Relaxed surfaces of NbMnCo (Imma)

Miller indices refer to the conventional cell with roughly a = 4.9 Å, b = 5.1 Å, c = 6.8 Å. A slab's termination, or an adsorbate's site, needn't be the most stable one. Unless it was free, the lattice is the bulk crystal's, which may come from another functional.

A (011) slab (6 Co, 6 Mn and 6 Nb atoms, net moment 0.2 μB), relaxed in r2SCAN with the first 6 atoms held:
18
Lattice="4.8331 0 0 2.3366 4.2308 0 0 0 25.0767" pbc="T T F"
Nb 3.595 2.121 11.307
Mn 1.186 0.7 11.811
Nb 5.948 3.51 12.314
Mn 2.373 1.4 13.769
Co 4.789 1.4 13.769
Co 3.541 3.516 13.769
Nb 1.279 0.755 7.599
Mn 6.018 3.551 7.646
Nb 3.618 2.135 8.45
Co 5.995 2.108 9.81
Co 4.744 4.229 9.81
Mn 7.142 4.215 9.85
Nb 5.954 3.513 15.211
Mn 3.576 2.11 15.723
Nb 1.167 0.689 16.256
Co 3.448 0.535 17.463
Co 2.135 2.76 17.463
Mn 4.575 2.699 17.981

A (121) slab (24 Co, 24 Mn and 24 Nb atoms, net moment 5.9 μB), relaxed in r2SCAN:
72
Lattice="4.8331 0 0 -0.2325 16.1503 0 0 0 27.0945" pbc="T T F"
Co 3.514 2.624 7.773
Mn 0.169 4.476 8.128
Mn 3.548 0.239 8.153
Mn 1.155 8.659 8.204
Mn 2.345 12.354 8.188
Nb 3.501 6.908 8.33
Nb 0.933 14.888 8.421
Co 2.595 4.54 8.531
Co -0.009 12.369 8.6
Nb 1.163 1.77 8.708
Nb 3.609 9.843 8.862
Co 1.133 6.34 9.349
Co 3.4 14.259 9.367
Nb 3.589 2.544 10.196
Nb 1.078 10.657 10.26
Mn 4.773 0.005 10.419
Mn 1.123 4.049 10.417
Co 2.154 16.14 10.418
Co -0.099 8.103 10.456
Mn 2.291 8.083 10.468
Mn 3.432 12.134 10.461
Nb 3.622 5.551 10.749
Nb 1.031 13.599 10.793
Co 1.168 1.847 11.455
Co 3.47 9.926 11.495
Nb 1.134 6.269 12.275
Nb 3.398 14.345 12.297
Mn 2.329 3.699 12.505
Co 4.75 3.69 12.51
Mn 3.493 7.736 12.525
Co 2.214 11.771 12.526
Mn 4.622 11.78 12.53
Mn 0.943 15.833 12.516
Nb 3.591 1.154 12.756
Nb 1.063 9.228 12.775
Co 3.511 5.538 13.547
Co 0.966 13.636 13.548
Nb 1.119 1.869 14.339
Nb 3.414 9.946 14.319
Mn 3.534 3.341 14.579
Co 2.263 7.403 14.568
Mn 4.688 7.394 14.564
Mn 0.985 11.438 14.57
Mn 2.148 15.475 14.589
Co 4.56 15.484 14.584
Nb 1.079 4.829 14.798
Nb 3.343 12.905 14.819
Co 3.541 1.176 15.639
Co 1.007 9.248 15.6
Nb 3.446 5.575 16.301
Nb 0.855 13.623 16.346
Mn 1.045 7.04 16.633
Mn 2.186 11.091 16.626
Co 4.576 11.071 16.639
Co 2.323 3.034 16.676
Mn 4.77 3.019 16.675
Mn 3.354 15.125 16.677
Nb 3.399 8.517 16.835
Nb 1.121 0.479 16.899
Co 1.077 4.915 17.727
Co 3.344 12.834 17.746
Nb 0.868 9.331 18.232
Nb 3.546 1.254 18.386
Co 4.486 6.805 18.494
Co 1.882 14.634 18.563
Nb 3.544 4.286 18.673
Nb 0.976 12.266 18.764
Mn 1.161 2.784 18.941
Mn 2.132 6.82 18.906
Mn 3.322 10.515 18.891
Mn 4.308 14.698 18.966
Co 1.195 0.4 19.322

A (010) slab (10 Co, 10 Mn and 10 Nb atoms, net moment 6.3 μB), relaxed in r2SCAN with the first 12 atoms held:
30
Lattice="4.9124 0 0 0 6.8094 0 0 0 25.5559" pbc="T T F"
Mn 0 0 10.982
Mn 2.456 3.405 10.982
Co 1.228 1.702 12.179
Co 3.684 1.702 12.179
Nb 0 4.232 12.179
Nb 2.456 5.982 12.179
Mn 0 0 13.377
Mn 2.456 3.405 13.377
Nb 2.456 0.828 14.574
Nb 0 2.577 14.574
Co 1.228 5.107 14.574
Co 3.684 5.107 14.574
Co 1.238 1.608 7.472
Co 3.674 1.608 7.472
Nb 2.456 6.078 7.521
Nb 0 4.146 7.609
Mn 2.456 3.483 8.43
Mn 0 6.76 8.537
Nb 2.456 0.81 9.802
Nb 0 2.557 9.832
Co 1.228 5.105 9.793
Co 3.685 5.105 9.793
Mn 2.456 3.419 15.81
Mn 0 6.783 15.854
Nb 0 4.168 16.897
Nb 2.456 6.028 16.852
Co 1.257 1.766 17.045
Co 3.655 1.766 17.045
Mn 2.456 3.683 18.372
Mn 0 6.734 18.367
